Relaxed structures: GaAs0.4375Sb0.5625/In0.25Al0.75As on In0.3125Ga0.6875As(001)

Each layer is strained to the substrate's lattice, and an alloy is one quasirandom cell.

Bulk GaAs0.4375Sb0.5625, strained in its (001) plane (7 As, 16 Ga and 9 Sb atoms), relaxed in r2SCAN+rVV10:
32
Lattice="8.184 0 0 0 8.184 0 0 0 12.0214" pbc="T T T"
Ga 0.024 4.093 0.568
Ga 0.093 0.007 0.65
Ga 4.082 3.976 0.67
Ga 3.987 0.105 0.752
As 2.007 0.047 2.191
Sb 6.164 0.035 2.213
Sb 2.018 4.066 2.204
Sb 6.177 4.053 2.207
Ga 2.042 6.245 3.614
Ga 1.95 1.961 3.731
Ga 6.132 6.137 3.759
Ga 6.256 2.042 3.871
As 0.065 2.027 5.288
Sb 4.05 2.03 5.289
Sb 0.051 6.151 5.275
Sb 4.032 6.156 5.284
Ga 0.093 0.1 6.785
Ga 0.107 3.987 6.762
Ga 3.988 0.001 6.898
Ga 3.973 4.091 6.871
As 2.003 0.028 8.319
Sb 6.167 0.031 8.311
As 2.004 4.06 8.316
Sb 6.166 4.058 8.311
Ga 1.954 6.136 9.671
Ga 2.033 2.044 9.767
Ga 6.256 6.15 9.847
Ga 6.134 2.029 9.945
As 0.041 2.032 11.243
As 4.039 2.022 11.242
As 0.063 6.157 11.241
Sb 4.057 6.15 11.248

Bulk In0.25Al0.75As, strained in its (001) plane (12 Al, 16 As and 4 In atoms), relaxed in r2SCAN+rVV10:
32
Lattice="8.184 0 0 0 8.184 0 0 0 11.4884" pbc="T T T"
Al 4.138 4.108 0.693
Al 8.136 4.112 0.691
Al 4.145 8.166 0.694
In 8.129 8.163 0.692
As 2.043 4.093 1.977
As 2.143 0 2.064
As 6.137 4.105 2.177
As 6.037 8.177 2.265
In 2.059 2.069 3.618
Al 6.123 2.064 3.622
In 2.06 6.116 3.618
Al 6.124 6.124 3.614
As 8.087 2.047 5.113
As 4.188 2.055 5.137
As 4.202 6.128 5.114
As 8.076 6.138 5.091
Al 4.133 4.105 6.487
Al 8.136 4.106 6.484
Al 4.136 8.17 6.492
Al 8.14 8.17 6.488
As 2.053 4.189 7.788
As 2.046 8.088 7.813
As 6.138 0 7.944
As 6.124 4.092 7.92
In 2.069 2.059 9.309
Al 6.122 2.06 9.314
Al 2.065 6.123 9.302
Al 6.125 6.123 9.313
As 8.079 2.144 10.746
As 8.178 6.039 10.657
As 4.107 6.137 10.744
As 4.205 2.045 10.833

A superlattice of the two layers (17 Al, 33 As, 24 Ga, 7 In and 15 Sb atoms), relaxed in r2SCAN:
96
Lattice="8.184 0 0 0 8.184 0 0 0 35.2811" pbc="T T T"
Ga 8.132 4.092 0.657
Ga 0.027 0.003 0.75
Ga 4.053 0.032 0.798
Ga 4.143 4.058 0.751
As 2.022 0.034 2.189
Sb 2.016 4.075 2.201
Sb 6.154 0.02 2.348
Sb 6.172 4.069 2.351
Ga 2.035 6.242 3.631
Ga 1.98 1.962 3.727
Ga 6.138 6.138 3.887
Ga 6.25 2.042 3.963
As 0.098 2.029 5.308
Sb 4.039 2.033 5.341
Sb 0.08 6.151 5.334
Sb 4.004 6.154 5.335
Ga 0.109 0.109 6.809
Ga 0.119 3.98 6.798
Ga 3.98 0.002 6.934
Ga 3.965 4.093 6.916
As 2.002 0.034 8.343
Sb 6.176 0.034 8.323
Sb 6.17 4.063 8.337
As 2.003 4.06 8.352
Ga 1.955 6.145 9.681
Ga 2.032 2.041 9.778
Ga 6.266 6.16 9.868
Ga 6.142 2.027 9.96
As 4.031 2.009 11.232
Sb 4.051 6.167 11.247
As 0.054 2.032 11.254
As 0.079 6.164 11.251
Ga 4.055 3.973 12.644
Ga 0.05 4.098 12.588
Ga 0.111 0.01 12.682
Ga 3.97 0.114 12.783
Sb 6.155 4.053 14.138
Sb 6.165 0.048 14.193
Sb 2.039 4.076 14.235
As 2.007 0.059 14.256
Ga 6.098 6.124 15.67
Ga 2.072 6.245 15.671
Ga 1.958 1.988 15.794
Ga 6.247 2.072 15.808
Sb 8.168 6.06 17.195
Sb 4.11 2.028 17.295
As 0.002 2.122 17.262
Sb 4.1 6.162 17.306
In 8.122 0.062 18.832
Al 8.161 4.004 18.813
Al 4.147 0.011 18.944
Al 4.109 4.083 18.899
As 2.113 0.01 20.248
As 2.02 4.068 20.163
As 6.157 4.064 20.31
As 6.069 0.018 20.45
Al 6.142 6.107 21.738
In 2.055 2.06 21.813
Al 6.128 2.069 21.805
In 2.033 6.112 21.773
As 4.205 6.119 23.226
As 8.062 6.13 23.245
As 8.083 2.047 23.287
As 4.192 2.054 23.3
Al 4.133 4.112 24.62
Al 8.134 4.106 24.634
Al 4.138 8.154 24.619
Al 8.135 8.164 24.631
As 2.055 4.189 25.913
As 2.048 8.082 25.935
As 6.12 4.093 26.046
As 6.133 8.178 26.068
In 2.068 2.058 27.425
Al 6.12 2.058 27.422
Al 2.063 6.12 27.415
Al 6.122 6.122 27.423
As 8.172 6.035 28.753
As 4.107 6.133 28.837
As 4.209 2.046 28.932
As 8.072 2.143 28.852
Al 4.144 4.111 30.269
Al 8.122 4.117 30.274
Al 4.141 8.161 30.255
In 8.125 8.152 30.271
As 2.044 4.101 31.522
As 2.148 8.175 31.616
As 6.128 4.118 31.768
As 6.023 8.161 31.822
In 2.06 2.073 33.137
Al 6.115 2.043 33.156
In 2.087 6.111 33.167
Al 6.108 6.142 33.21
As 4.18 2.044 34.649
As 8.09 2.026 34.604
As 8.105 6.162 34.619
As 4.183 6.137 34.72
